Relaxed structures from a DFT study of interstitial W at the Lomer edge dislocation in Si (Fd-3m)

They can include metastable forms and reference structures, such as a clean host or a free molecule. Learned potentials proposed many of the starting structures, and made any amorphous part.

The defect in the dipole's cell (Si560W, charge +1, net moment 0.8 μB), relaxed in r2SCAN:
561
Lattice="19.118 -19.3038 -1.9265 19.1181 19.3038 1.9234 0 0 15.3992" pbc="T T T"
Si 33.273 -4.652 -0.065
Si 19.252 -17.205 0.028
Si 17.433 -15.812 0.009
Si 21.255 -15.835 0.009
Si 15.896 -11.679 -0.001
Si 19.644 -11.717 0.012
Si 23.474 -11.727 0.003
Si 12.129 -11.564 -0.002
Si 25.447 -10.371 0.003
Si 14.051 -10.295 0
Si 17.784 -10.316 0
Si 21.561 -10.331 0.005
Si 8.266 -6.477 0.001
Si 12.106 -6.476 0
Si 15.813 -6.311 -0.001
Si 19.512 -6.194 0
Si 23.367 -6.175 0.003
Si 27.281 -6.101 0.03
Si 31.242 -6.019 -0.009
Si 10.187 -5.24 0.001
Si 6.485 -5.026 0.001
Si 13.889 -5.023 0
Si 17.565 -4.812 -0.001
Si 21.373 -4.806 -0.001
Si 25.248 -4.754 0.004
Si 29.198 -4.661 0.03
Si 9.005 -1.247 0.001
Si 11.384 -1.246 0.001
Si 5.434 -0.763 0.002
Si 14.966 -0.761 -0.001
Si 1.583 -0.701 0.003
Si 18.835 -0.705 -0.001
Si 22.707 -0.667 -0.001
Si 26.649 -0.554 -0.003
Si 36.097 -0.575 0.034
Si 31.548 -1.91 1.826
Si 18.861 -18.584 1.924
Si 17.595 -14.468 1.936
Si 21.414 -14.478 1.934
Si 19.546 -13.094 1.928
Si 23.408 -13.125 1.929
Si 15.826 -12.996 1.921
Si 10.189 -9.021 1.925
Si 14.044 -9.013 1.925
Si 17.776 -8.982 1.925
Si 25.428 -8.954 1.938
Si 21.546 -8.948 1.929
Si 29.303 -8.926 1.925
Si 8.26 -7.753 1.926
Si 12.121 -7.751 1.925
Si 15.888 -7.622 1.925
Si 19.619 -7.56 1.925
Si 23.46 -7.57 1.93
Si 27.341 -7.519 1.946
Si 10.189 -3.994 1.925
Si 6.582 -3.725 1.926
Si 13.797 -3.722 1.924
Si 17.376 -3.455 1.922
Si 21.202 -3.432 1.922
Si 25.148 -3.345 1.921
Si 33.45 -3.332 1.902
Si 29.292 -3.132 1.906
Si 8.502 -2.479 1.925
Si 11.878 -2.478 1.926
Si 4.99 -2.096 1.925
Si 15.393 -2.093 1.924
Si 19.19 -2.048 1.924
Si 23.048 -2.02 1.923
Si 35.567 -1.987 1.904
Si 27.048 -1.906 1.919
Si 7.951 1.899 1.927
Si 12.447 1.899 1.925
Si 3.959 2.03 1.929
Si 16.445 2.025 1.925
Si 20.303 2.055 1.924
Si 24.105 2.093 1.922
Si 27.64 2.447 1.903
Si 31.026 2.405 1.888
Si 10.199 3.117 1.926
Si 14.342 3.348 1.925
Si 6.059 3.35 1.926
Si 18.289 3.44 1.925
Si 22.122 3.459 1.925
Si 25.721 3.704 1.917
Si 32.907 3.719 1.91
Si 29.347 3.945 1.902
Si 8.26 7.487 1.926
Si 12.13 7.491 1.925
Si 16.031 7.579 1.924
Si 19.872 7.568 1.924
Si 23.612 7.616 1.922
Si 27.385 7.73 1.92
Si 10.191 8.931 1.925
Si 14.052 8.946 1.923
Si 17.948 8.967 1.923
Si 21.723 8.981 1.923
Si 25.462 8.999 1.923
Si 29.315 9.004 1.922
Si 23.676 12.989 1.925
Si 19.969 13.11 1.928
Si 16.049 13.188 1.9
Si 18.091 14.487 1.946
Si 21.925 14.489 1.924
Si 34.553 2.149 1.988
Si 19.209 -17.244 3.848
Si 21.225 -15.862 3.847
Si 17.395 -15.844 3.847
Si 15.89 -11.684 3.848
Si 19.633 -11.728 3.849
Si 12.123 -11.571 3.848
Si 14.046 -10.3 3.849
Si 17.779 -10.32 3.848
Si 21.554 -10.339 3.85
Si 12.108 -6.475 3.849
Si 15.819 -6.308 3.848
Si 19.523 -6.189 3.847
Si 23.392 -6.161 3.848
Si 27.341 -6.041 3.848
Si 31.271 -6.025 3.841
Si 13.893 -5.022 3.85
Si 17.573 -4.81 3.848
Si 21.39 -4.802 3.847
Si 25.283 -4.739 3.847
Si 33.336 -4.723 3.836
Si 29.301 -4.575 3.841
Si 9 -1.246 3.85
Si 14.968 -0.761 3.849
Si 18.84 -0.706 3.848
Si 22.717 -0.667 3.847
Si 35.913 -0.661 3.845
Si 26.664 -0.554 3.845
Si 31.944 -0.577 3.8
Si 7.549 0.548 3.85
Si 12.838 0.548 3.85
Si 3.612 0.673 3.85
Si 16.78 0.672 3.85
Si 20.657 0.712 3.849
Si 24.533 0.761 3.848
Si 28.129 1.232 3.841
Si 30.512 1.227 3.843
Si 14.217 4.746 3.85
Si 18.107 4.811 3.849
Si 21.924 4.815 3.849
Si 25.614 5.006 3.843
Si 33.018 5.014 3.844
Si 29.327 5.2 3.83
Si 12.157 6.043 3.85
Si 16.107 6.176 3.849
Si 19.974 6.199 3.849
Si 23.688 6.301 3.847
Si 27.409 6.447 3.84
Si 31.234 6.461 3.844
Si 21.719 10.316 3.85
Si 25.456 10.281 3.85
Si 14.045 10.385 3.846
Si 17.935 10.37 3.84
Si 12.115 11.833 3.841
Si 16.013 11.768 3.83
Si 22.12 15.846 3.849
Si 18.286 15.891 3.845
Si 20.315 17.26 3.847
Si 23.471 -11.729 3.853
Si 25.444 -10.376 3.857
Si 8.269 -6.477 3.85
Si 10.189 -5.24 3.85
Si 6.487 -5.027 3.851
Si 11.381 -1.244 3.85
Si 5.416 -0.764 3.85
Si 1.55 -0.704 3.851
Si 34.086 0.744 3.852
Si 10.198 4.578 3.85
Si 6.179 4.746 3.852
Si 8.237 6.041 3.851
Si 19.875 11.742 3.851
Si 23.612 11.673 3.85
Si 18.861 -18.584 5.772
Si 17.593 -14.47 5.758
Si 21.41 -14.483 5.762
Si 19.544 -13.096 5.767
Si 23.403 -13.134 5.767
Si 15.825 -12.997 5.774
Si 10.19 -9.02 5.773
Si 14.046 -9.012 5.771
Si 17.779 -8.981 5.77
Si 21.554 -8.943 5.768
Si 25.447 -8.932 5.771
Si 29.313 -8.918 5.772
Si 8.26 -7.753 5.775
Si 12.123 -7.751 5.774
Si 15.89 -7.622 5.772
Si 19.624 -7.558 5.771
Si 23.47 -7.562 5.77
Si 27.37 -7.482 5.772
Si 10.189 -3.994 5.775
Si 6.58 -3.725 5.775
Si 13.797 -3.721 5.774
Si 17.379 -3.455 5.772
Si 21.208 -3.432 5.772
Si 25.159 -3.342 5.772
Si 33.46 -3.342 5.772
Si 29.308 -3.12 5.772
Si 8.501 -2.479 5.774
Si 11.877 -2.477 5.775
Si 4.987 -2.098 5.775
Si 15.395 -2.094 5.773
Si 19.194 -2.048 5.773
Si 23.054 -2.019 5.772
Si 35.567 -2.016 5.772
Si 27.057 -1.899 5.772
Si 31.565 -1.901 5.772
Si 7.945 1.897 5.774
Si 12.447 1.898 5.774
Si 3.948 2.025 5.774
Si 16.445 2.025 5.774
Si 20.304 2.055 5.773
Si 24.105 2.093 5.773
Si 34.523 2.095 5.77
Si 27.632 2.462 5.771
Si 31.008 2.457 5.772
Si 10.196 3.115 5.774
Si 6.051 3.346 5.774
Si 14.342 3.347 5.775
Si 18.289 3.44 5.775
Si 22.12 3.46 5.775
Si 25.713 3.71 5.773
Si 32.922 3.713 5.771
Si 29.324 3.976 5.772
Si 8.26 7.487 5.776
Si 12.131 7.491 5.774
Si 16.032 7.58 5.773
Si 19.87 7.571 5.771
Si 23.613 7.613 5.774
Si 27.39 7.718 5.772
Si 10.194 8.932 5.776
Si 14.054 8.948 5.772
Si 17.946 8.973 5.768
Si 21.724 8.981 5.775
Si 25.467 8.991 5.774
Si 29.313 9.001 5.773
Si 23.678 12.989 5.773
Si 16.102 13.149 5.77
Si 19.97 13.118 5.77
Si 18.105 14.51 5.768
Si 21.928 14.488 5.773
Si 19.25 -17.207 7.669
Si 17.433 -15.812 7.685
Si 21.253 -15.838 7.687
Si 15.895 -11.68 7.696
Si 19.644 -11.718 7.682
Si 23.472 -11.731 7.686
Si 12.128 -11.564 7.697
Si 25.444 -10.378 7.685
Si 14.051 -10.295 7.696
Si 17.784 -10.317 7.694
Si 21.561 -10.333 7.687
Si 8.268 -6.477 7.699
Si 12.108 -6.475 7.698
Si 15.819 -6.309 7.696
Si 19.523 -6.191 7.695
Si 23.39 -6.164 7.695
Si 27.34 -6.042 7.696
Si 31.271 -6.026 7.703
Si 10.189 -5.24 7.699
Si 6.487 -5.027 7.699
Si 13.893 -5.023 7.698
Si 17.573 -4.811 7.696
Si 21.389 -4.803 7.696
Si 25.282 -4.741 7.696
Si 33.336 -4.723 7.708
Si 29.3 -4.575 7.703
Si 9 -1.246 7.699
Si 11.381 -1.244 7.7
Si 5.416 -0.764 7.699
Si 14.968 -0.762 7.698
Si 1.549 -0.704 7.698
Si 18.84 -0.706 7.697
Si 22.717 -0.667 7.697
Si 35.913 -0.661 7.698
Si 26.664 -0.554 7.699
Si 31.944 -0.577 7.743
Si 7.549 0.548 7.699
Si 12.838 0.548 7.699
Si 3.612 0.673 7.699
Si 16.78 0.672 7.699
Si 20.657 0.712 7.698
Si 34.086 0.744 7.689
Si 24.533 0.761 7.699
Si 28.129 1.232 7.701
Si 30.511 1.228 7.7
Si 10.199 4.577 7.698
Si 6.179 4.744 7.697
Si 14.218 4.746 7.699
Si 18.106 4.812 7.699
Si 21.921 4.818 7.699
Si 25.614 5.006 7.702
Si 33.017 5.013 7.698
Si 29.326 5.2 7.713
Si 8.238 6.038 7.698
Si 12.158 6.043 7.698
Si 16.107 6.177 7.699
Si 19.97 6.204 7.699
Si 23.689 6.3 7.701
Si 27.409 6.446 7.705
Si 31.233 6.46 7.699
Si 21.718 10.322 7.699
Si 25.457 10.281 7.696
Si 14.054 10.381 7.699
Si 17.949 10.358 7.699
Si 16.033 11.747 7.699
Si 23.613 11.674 7.698
Si 12.13 11.835 7.699
Si 19.873 11.75 7.699
Si 22.119 15.845 7.698
Si 18.291 15.874 7.698
Si 20.311 17.254 7.698
Si 18.966 -18.504 9.611
Si 21.427 -14.47 9.613
Si 17.632 -14.433 9.594
Si 19.572 -13.069 9.608
Si 23.418 -13.121 9.616
Si 15.837 -12.99 9.622
Si 10.19 -9.018 9.623
Si 14.045 -9.012 9.621
Si 17.778 -8.982 9.619
Si 21.545 -8.952 9.616
Si 25.427 -8.957 9.606
Si 29.303 -8.927 9.619
Si 8.259 -7.752 9.624
Si 12.122 -7.75 9.623
Si 15.889 -7.622 9.621
Si 19.62 -7.56 9.619
Si 23.458 -7.573 9.615
Si 27.339 -7.521 9.598
Si 10.189 -3.994 9.624
Si 6.582 -3.725 9.624
Si 13.797 -3.722 9.622
Si 17.376 -3.456 9.621
Si 21.202 -3.433 9.62
Si 25.147 -3.346 9.621
Si 33.449 -3.333 9.642
Si 29.291 -3.132 9.638
Si 8.502 -2.479 9.624
Si 11.878 -2.478 9.624
Si 4.99 -2.096 9.625
Si 15.393 -2.094 9.623
Si 19.19 -2.048 9.622
Si 23.047 -2.02 9.621
Si 35.566 -1.987 9.639
Si 27.048 -1.906 9.625
Si 7.951 1.898 9.622
Si 12.448 1.899 9.623
Si 3.959 2.029 9.62
Si 16.445 2.025 9.623
Si 20.303 2.055 9.622
Si 24.104 2.093 9.623
Si 34.553 2.149 9.553
Si 27.639 2.447 9.64
Si 10.199 3.116 9.623
Si 6.06 3.349 9.622
Si 14.342 3.348 9.624
Si 18.289 3.441 9.624
Si 22.121 3.46 9.623
Si 25.721 3.704 9.629
Si 32.907 3.718 9.632
Si 29.347 3.945 9.642
Si 8.262 7.486 9.62
Si 12.132 7.491 9.623
Si 16.032 7.58 9.625
Si 19.869 7.571 9.627
Si 23.611 7.616 9.624
Si 27.384 7.73 9.624
Si 10.195 8.932 9.621
Si 14.054 8.948 9.626
Si 17.946 8.973 9.631
Si 21.723 8.982 9.623
Si 25.462 8.999 9.624
Si 29.314 9.004 9.623
Si 23.678 12.989 9.623
Si 16.102 13.149 9.628
Si 19.97 13.118 9.627
Si 18.104 14.51 9.629
Si 21.928 14.487 9.624
Si 31.547 -1.911 9.717
Si 31.026 2.404 9.656
Si 19.313 -17.19 11.547
Si 21.297 -15.824 11.547
Si 17.561 -15.727 11.547
Si 15.899 -11.677 11.547
Si 19.641 -11.722 11.546
Si 23.474 -11.728 11.545
Si 12.128 -11.561 11.547
Si 25.446 -10.372 11.544
Si 10.196 -10.298 11.549
Si 14.052 -10.295 11.548
Si 17.786 -10.314 11.546
Si 21.559 -10.334 11.545
Si 8.266 -6.477 11.549
Si 12.106 -6.476 11.548
Si 15.814 -6.311 11.546
Si 19.512 -6.195 11.544
Si 23.367 -6.176 11.54
Si 27.28 -6.103 11.514
Si 10.187 -5.24 11.549
Si 6.485 -5.026 11.549
Si 13.89 -5.023 11.548
Si 17.565 -4.812 11.546
Si 21.373 -4.806 11.545
Si 25.248 -4.755 11.539
Si 29.197 -4.662 11.514
Si 9.005 -1.247 11.548
Si 11.384 -1.246 11.549
Si 5.434 -0.764 11.547
Si 14.966 -0.761 11.547
Si 1.583 -0.702 11.546
Si 18.834 -0.706 11.546
Si 22.707 -0.668 11.545
Si 26.649 -0.554 11.546
Si 36.095 -0.576 11.51
Si 12.838 0.548 11.548
Si 7.562 0.55 11.549
Si 3.638 0.679 11.549
Si 16.778 0.672 11.548
Si 20.652 0.712 11.547
Si 24.526 0.76 11.546
Si 10.202 4.577 11.548
Si 6.187 4.747 11.546
Si 14.218 4.746 11.549
Si 18.108 4.811 11.549
Si 21.926 4.815 11.549
Si 8.242 6.042 11.546
Si 12.159 6.043 11.548
Si 16.108 6.175 11.55
Si 19.975 6.199 11.55
Si 23.689 6.302 11.55
Si 27.408 6.453 11.549
Si 31.241 6.467 11.546
Si 21.718 10.318 11.548
Si 25.454 10.285 11.548
Si 19.874 11.742 11.547
Si 23.61 11.676 11.549
Si 22.12 15.846 11.548
Si 20.315 17.26 11.549
Si 31.242 -6.02 11.554
Si 33.272 -4.653 11.609
Si 34.322 0.955 11.56
Si 30.556 1.134 11.579
Si 28.159 1.206 11.559
Si 25.616 5.009 11.55
Si 33.028 5.021 11.554
Si 29.33 5.214 11.551
Si 14.044 10.385 11.552
Si 17.935 10.37 11.559
Si 12.114 11.833 11.556
Si 16.013 11.769 11.568
Si 18.286 15.891 11.552
Si 31.817 -0.81 11.843
Si 18.967 -18.503 13.486
Si 21.428 -14.469 13.481
Si 17.632 -14.433 13.499
Si 19.572 -13.068 13.486
Si 23.418 -13.12 13.476
Si 15.837 -12.99 13.472
Si 10.189 -9.018 13.474
Si 14.045 -9.012 13.473
Si 17.778 -8.982 13.473
Si 21.546 -8.95 13.473
Si 25.433 -8.946 13.472
Si 29.301 -8.926 13.472
Si 8.259 -7.752 13.475
Si 12.122 -7.75 13.474
Si 15.889 -7.621 13.473
Si 19.62 -7.558 13.472
Si 23.459 -7.569 13.472
Si 27.347 -7.504 13.472
Si 10.19 -3.996 13.474
Si 6.588 -3.726 13.475
Si 13.793 -3.724 13.473
Si 17.36 -3.458 13.471
Si 21.161 -3.441 13.471
Si 25.04 -3.37 13.471
Si 28.902 -3.337 13.471
Si 33.105 -3.121 13.472
Si 8.506 -2.478 13.474
Si 11.877 -2.479 13.475
Si 30.923 -2.201 13.472
Si 5.005 -2.092 13.475
Si 15.385 -2.093 13.473
Si 19.168 -2.049 13.473
Si 22.99 -2.027 13.472
Si 26.89 -1.934 13.472
Si 35.927 -1.856 13.472
W 33.951 -0.517 13.47
Si 7.963 1.899 13.474
Si 12.45 1.899 13.474
Si 3.988 2.031 13.474
Si 16.447 2.025 13.473
Si 20.308 2.055 13.473
Si 24.114 2.093 13.472
Si 34.737 2.275 13.47
Si 31.046 2.422 13.471
Si 27.661 2.459 13.471
Si 10.205 3.117 13.474
Si 14.344 3.348 13.474
Si 6.077 3.352 13.473
Si 18.292 3.44 13.474
Si 22.128 3.458 13.474
Si 25.732 3.703 13.472
Si 32.952 3.704 13.47
Si 29.368 3.962 13.471
Si 8.26 7.486 13.472
Si 12.13 7.49 13.474
Si 16.031 7.579 13.475
Si 19.871 7.568 13.474
Si 23.611 7.617 13.473
Si 27.385 7.731 13.472
Si 10.191 8.931 13.473
Si 14.052 8.946 13.475
Si 17.948 8.967 13.476
Si 21.722 8.982 13.474
Si 25.462 8.999 13.473
Si 23.675 12.991 13.473
Si 19.969 13.11 13.47
Si 16.048 13.188 13.498
Si 18.09 14.487 13.451
Si 21.924 14.49 13.474
Si 31.818 -0.809 15.1
Si 12.838 0.548 15.4
Si 7.562 0.551 15.4
Si 3.638 0.68 15.4
Si 16.778 0.672 15.399
Si 20.653 0.712 15.399
Si 24.527 0.76 15.399
Si 34.321 0.954 15.381
Si 30.556 1.135 15.364
Si 28.159 1.206 15.383
Si 10.201 4.578 15.399
Si 6.186 4.748 15.4
Si 14.218 4.746 15.399
Si 18.108 4.811 15.399
Si 21.926 4.814 15.398
Si 25.617 5.009 15.394
Si 33.028 5.021 15.387
Si 29.33 5.214 15.391
Si 8.241 6.042 15.4
Si 12.158 6.043 15.399
Si 16.108 6.175 15.399
Si 19.975 6.198 15.399
Si 23.69 6.301 15.397
Si 27.408 6.452 15.396
Si 31.241 6.467 15.395
Si 21.716 10.321 15.399
Si 25.453 10.286 15.398
Si 14.044 10.384 15.399
Si 17.939 10.362 15.399
Si 19.87 11.745 15.399
Si 23.61 11.676 15.398
Si 12.112 11.83 15.399
Si 16.02 11.755 15.399
Si 18.375 15.794 15.398
Si 22.142 15.847 15.399
Si 20.339 17.261 15.398
